Relaxed crystal structures

Tb3InC (Pm-3m), relaxed in r2SCAN:
{"group": "Pm-3m", "cell": {"a": 4.937}, "sites": [["Tb", "3c", 0, 0.5, 0.5], ["In", "1a", 0, 0, 0], ["C", "1b", 0.5, 0.5, 0.5]]}

SmRh3C (Pm-3m), relaxed in r2SCAN:
{"group": "Pm-3m", "cell": {"a": 4.18}, "sites": [["Sm", "1a", 0, 0, 0], ["Rh", "3c", 0, 0.5, 0.5], ["C", "1b", 0.5, 0.5, 0.5]]}

Ti3SbH (Pm-3m), relaxed in r2SCAN:
{"group": "Pm-3m", "cell": {"a": 4.148}, "sites": [["Ti", "3c", 0, 0.5, 0.5], ["Sb", "1a", 0, 0, 0], ["H", "1b", 0.5, 0.5, 0.5]]}

Ti3AlH (Pm-3m), no spin, relaxed in r2SCAN:
{"group": "Pm-3m", "cell": {"a": 4.065}, "sites": [["Ti", "3c", 0, 0.5, 0.5], ["Al", "1a", 0, 0, 0], ["H", "1b", 0.5, 0.5, 0.5]]}

Ti3SbH (Pm-3m), no spin, relaxed in r2SCAN:
{"group": "Pm-3m", "cell": {"a": 4.142}, "sites": [["Ti", "3c", 0, 0.5, 0.5], ["Sb", "1a", 0, 0, 0], ["H", "1b", 0.5, 0.5, 0.5]]}

Nd3AlC (Pm-3m), relaxed in r2SCAN:
{"group": "Pm-3m", "cell": {"a": 5.101}, "sites": [["Nd", "3c", 0, 0.5, 0.5], ["Al", "1a", 0, 0, 0], ["C", "1b", 0.5, 0.5, 0.5]]}

Tb3AlC (Pm-3m), relaxed in r2SCAN:
{"group": "Pm-3m", "cell": {"a": 4.905}, "sites": [["Tb", "3c", 0, 0.5, 0.5], ["Al", "1a", 0, 0, 0], ["C", "1b", 0.5, 0.5, 0.5]]}

Ti3SbH (Pm-3m), relaxed in PBEsol:
{"group": "Pm-3m", "cell": {"a": 4.107}, "sites": [["Ti", "3c", 0, 0.5, 0.5], ["Sb", "1a", 0, 0, 0], ["H", "1b", 0.5, 0.5, 0.5]]}

Ti3SnC (Pm-3m), relaxed in r2SCAN:
{"group": "Pm-3m", "cell": {"a": 4.234}, "sites": [["Ti", "3c", 0, 0.5, 0.5], ["Sn", "1a", 0, 0, 0], ["C", "1b", 0.5, 0.5, 0.5]]}

Ti3SnC (Pm-3m), no spin, relaxed in r2SCAN:
{"group": "Pm-3m", "cell": {"a": 4.23}, "sites": [["Ti", "3c", 0, 0.5, 0.5], ["Sn", "1a", 0, 0, 0], ["C", "1b", 0.5, 0.5, 0.5]]}

Ti3SnC (P4/mbm), no spin, relaxed in r2SCAN:
{"group": "P4/mbm", "cell": {"a": 5.931, "c": 4.305}, "sites": [["C", "2a", 0, 0, 0], ["Ti", "2b", 0, 0, 0.5], ["Ti", "4g", 0.2254, 0.7254, 0], ["Sn", "2c", 0, 0.5, 0.5]]}
